Relaxed structures: Al0.5625Ga0.4375As/In0.3125Ga0.6875As0.3125P0.6875 on GaAs(001)

Each layer is strained to the substrate's lattice, and an alloy is one quasirandom cell.

A superlattice of the two layers (Al13As30Ga28In7P18), relaxed in r2SCAN:
96
Lattice="7.9917 0 0 0 7.9917 0 0 0 33.8845" pbc="T T T"
Al 0.027 4.018 0.666
Ga 3.969 4.011 0.726
Al 0.019 7.969 0.656
Al 3.98 7.973 0.679
As 1.98 4.014 2.137
As 6.009 3.995 2.083
As 1.994 7.969 2.107
As 6.001 7.991 2.069
Al 1.995 1.992 3.515
Ga 5.998 1.998 3.507
Ga 5.997 5.992 3.507
Ga 1.996 5.996 3.551
As 0 1.992 4.938
As 3.997 1.993 4.931
As 4.007 6 4.946
As 7.981 6 4.95
Al 4.001 0.003 6.366
Al 7.986 0.003 6.367
Ga 4 3.995 6.355
Ga 7.987 3.996 6.356
As 1.997 0.001 7.78
As 5.994 0.004 7.785
As 1.997 3.996 7.782
As 5.994 3.991 7.786
Al 1.993 1.997 9.203
Al 5.997 1.995 9.209
Al 1.992 5.996 9.201
Ga 5.994 5.994 9.204
As 3.996 1.987 10.615
As 7.989 1.997 10.634
As 3.993 6.006 10.62
As 7.991 5.997 10.637
Ga 4.001 3.995 12.017
Al 3.998 0.004 12.06
Al 7.987 0.003 12.066
Al 7.982 3.996 12.054
As 2.017 3.983 13.436
As 2 0.012 13.479
As 5.988 0.005 13.495
As 5.969 3.995 13.467
Al 2.018 2.019 14.898
Ga 5.967 2.012 14.918
Ga 2.017 5.971 14.854
Ga 5.963 5.984 14.906
As 0.02 5.91 16.239
As 0.006 2.096 16.275
As 3.962 6.001 16.339
As 3.984 1.995 16.376
Ga 0.019 4.02 17.766
Ga 3.98 4.016 17.779
In 0.057 7.982 17.778
Ga 3.937 7.977 17.804
P 1.997 3.992 19.132
P 6.001 4.087 19.059
As 5.908 7.893 19.226
P 2.086 0.007 19.282
Ga 2.013 5.945 20.521
Ga 2.019 2.047 20.555
In 5.99 2.092 20.603
Ga 5.989 5.884 20.592
P 0.039 5.894 21.881
P 3.966 5.877 21.881
P 0.123 2.086 21.978
P 3.887 2.097 21.996
Ga 0.101 4.014 23.343
Ga 3.912 4.024 23.333
In 3.958 7.948 23.365
In 0.045 7.961 23.387
As 5.983 4.068 24.651
P 2.027 4.006 24.774
P 5.987 7.901 24.859
P 2.012 0.007 24.975
Ga 2.056 2.061 26.221
Ga 2.014 5.944 26.163
Ga 5.967 5.971 26.192
In 5.929 2.011 26.251
As 0.017 5.88 27.546
As 3.962 5.971 27.634
P 3.882 2.021 27.749
As 0.102 2.12 27.664
Ga 3.895 0.011 29.049
Ga 0.036 4.04 29.137
Ga 3.955 3.99 29.101
In 0.084 7.958 29.077
P 5.984 4.082 30.386
As 5.885 7.905 30.444
P 2.008 4.013 30.509
P 2.099 7.986 30.588
Ga 2.025 2.022 31.871
In 5.983 2.053 31.887
Ga 5.961 5.934 31.864
Ga 2.033 5.977 31.881
P 3.999 5.964 33.243
P 7.99 5.987 33.18
P 0.11 2.003 33.279
P 3.899 2.021 33.319
